Relaxed surfaces of TiInNi2 (Fm-3m)

Miller indices refer to the conventional cell with roughly a = 6.1 Å. A slab's termination, or an adsorbate's site, needn't be the most stable one. Unless it was free, the lattice is the bulk crystal's, which may come from another functional.

A (110) slab (7 In, 14 Ni and 7 Ti atoms), relaxed in r2SCAN:
28
Lattice="4.2897 0 0 0 6.0666 0 0 0 27.5692" pbc="T T F"
In 0 3.033 7.113
Ti 0 0 7.43
Ni 2.145 1.487 7.522
Ni 2.145 4.579 7.522
Ni 0 1.535 9.39
Ti 2.145 3.033 9.432
Ni 0 4.532 9.39
In 2.145 0 9.597
Ti 0 0 11.645
In 0 3.033 11.602
Ni 2.145 1.548 11.685
Ni 2.145 4.519 11.685
In 2.145 0 13.785
Ni 0 1.51 13.785
Ti 2.145 3.033 13.785
Ni 0 4.556 13.785
Ti 0 0 15.925
Ni 2.145 1.548 15.884
Ni 2.145 4.519 15.884
In 0 3.033 15.967
In 2.145 0 17.972
Ti 2.145 3.033 18.137
Ni 0 1.535 18.179
Ni 0 4.532 18.179
Ni 2.145 1.487 20.047
Ni 2.145 4.579 20.047
Ti 0 0 20.139
In 0 3.033 20.457

A (331) slab (16 In, 32 Ni and 16 Ti atoms), relaxed in r2SCAN:
64
Lattice="4.2897 0 0 0 18.6985 0 0 0 25.8342" pbc="T T F"
Ti 0 0.015 7.613
In 0 15.693 7.817
In 2.145 6.245 7.906
Ni 2.145 17.264 7.922
Ni 0 7.591 8.037
Ni 0 4.865 8.55
Ni 2.145 14.322 8.593
Ti 2.145 3.462 8.82
Ti 0 12.873 8.845
Ni 0 2.103 9.013
In 0 9.909 9.104
Ni 2.145 11.485 9.253
In 2.145 0.613 9.429
Ni 2.145 8.366 9.713
Ni 0 17.671 9.713
Ti 0 6.875 10.117
Ti 2.145 16.254 10.12
Ni 0 14.795 10.401
Ni 2.145 5.394 10.508
In 0 3.946 10.915
In 2.145 13.338 10.956
Ni 0 11.728 11.095
Ni 2.145 2.5 11.235
Ti 2.145 10.317 11.437
Ti 0 0.974 11.504
Ni 0 8.924 11.654
Ni 2.145 18.223 11.87
In 2.145 7.464 12.233
In 0 16.75 12.196
Ni 0 6 12.553
Ni 2.145 15.356 12.589
Ti 2.145 4.459 12.937
Ti 0 13.747 12.897
Ni 0 2.85 13.246
Ni 2.145 12.207 13.281
In 2.145 1.456 13.638
In 0 10.742 13.601
Ni 0 18.682 13.964
Ni 2.145 9.282 14.18
Ti 2.145 17.232 14.33
Ti 0 7.889 14.397
Ni 0 15.706 14.599
Ni 2.145 6.478 14.739
In 0 4.869 14.878
In 2.145 14.26 14.919
Ni 0 12.813 15.326
Ni 2.145 3.412 15.433
Ti 0 1.952 15.714
Ti 2.145 11.331 15.717
Ni 2.145 0.535 16.121
Ni 0 9.841 16.121
In 0 17.593 16.405
Ni 0 6.722 16.581
In 2.145 8.298 16.73
Ni 2.145 16.104 16.821
Ti 2.145 5.333 16.99
Ti 0 14.745 17.014
Ni 0 3.885 17.241
Ni 2.145 13.341 17.284
Ni 2.145 10.616 17.797
Ni 0 0.942 17.913
In 0 11.962 17.928
In 2.145 2.514 18.017
Ti 2.145 18.192 18.222

A (111) slab (8 In, 16 Ni and 8 Ti atoms), relaxed in r2SCAN with the first 14 atoms held:
32
Lattice="4.2897 0 0 0 7.43 0 0 0 28.7102" pbc="T T F"
In 2.145 1.238 11.728
In 0 4.953 11.728
Ni 0 0 12.604
Ni 2.145 3.715 12.604
Ti 0 2.477 13.479
Ti 2.145 6.192 13.479
Ni 2.145 1.238 14.355
Ni 0 4.953 14.355
In 0 0 15.231
In 2.145 3.715 15.231
Ni 0 2.477 16.106
Ni 2.145 6.192 16.106
Ti 2.145 1.238 16.982
Ti 0 4.953 16.982
Ni 0 0.033 7.777
In 2.145 6.091 8.106
In 0 2.549 8.159
Ni 2.145 1.207 9.123
Ni 0 4.962 9.163
Ti 2.145 3.707 9.937
Ti 0 0.005 9.989
Ni 0 2.499 10.807
Ni 2.145 6.163 10.785
Ni 2.145 3.668 17.831
Ni 0 0.076 17.871
In 2.145 6.171 18.626
In 0 2.532 18.857
Ni 2.145 1.198 19.638
Ni 0 5.025 19.939
Ti 2.145 3.785 20.349
Ti 0 0.001 20.384
Ni 2.145 6.177 21.068

A (311) slab (14 In, 28 Ni and 14 Ti atoms), relaxed in r2SCAN:
56
Lattice="7.43 0 0 2.4767 8.2142 0 0 0 27.5041" pbc="T T F"
In 2.637 3.709 7.316
Ni 7.325 0 8.056
Ni 7.68 4.422 8.117
Ti 3.56 1.129 8.364
Ti 4.975 5.221 8.375
Ni 1.368 1.86 8.75
In 6.232 2.423 8.772
Ni 2.609 5.883 8.804
In 7.446 6.84 8.957
Ni 4.696 7.516 9.24
Ni 3.878 3.293 9.685
Ti 1.309 4.101 10.09
Ti 9.889 8.188 10.207
Ni 6.238 4.685 10.362
Ni 4.926 0.893 10.515
In 2.425 1.465 11.055
In 3.8 5.604 11.077
Ni 7.317 2.278 11.31
Ni 8.629 6.346 11.382
Ti 6.215 7.088 11.822
Ti 4.966 2.994 11.927
Ni 2.495 3.733 12.461
Ni 3.781 7.81 12.53
In 7.396 4.471 12.733
In 6.181 0.404 12.812
Ni 3.679 1.06 13.284
Ni 4.985 5.259 13.444
Ti 1.238 1.867 13.752
Ti 2.477 5.974 13.752
Ni 7.399 6.689 14.06
Ni 6.227 2.674 14.22
In 3.726 3.329 14.692
In 4.987 7.477 14.772
Ni 7.412 0.001 15.043
Ni 8.603 4.138 14.974
Ti 4.941 0.74 15.578
Ti 6.168 4.86 15.682
Ni 3.755 5.602 16.123
Ni 2.59 1.456 16.194
In 7.482 2.269 16.45
In 8.583 6.344 16.427
Ni 4.981 2.841 16.989
Ni 6.146 7.263 17.142
Ti 2.494 3.76 17.297
Ti 3.644 7.847 17.414
Ni 6.029 0.441 17.819
Ni 7.687 4.432 18.264
In 4.938 5.108 18.547
In 3.675 1.311 18.732
Ni 2.344 6.065 18.7
Ni 1.108 1.874 18.754
Ti 6.347 2.605 19.14
Ti 7.408 6.727 19.13
Ni 2.582 3.733 19.448
Ni 4.704 7.526 19.387
In 7.27 0.025 20.188
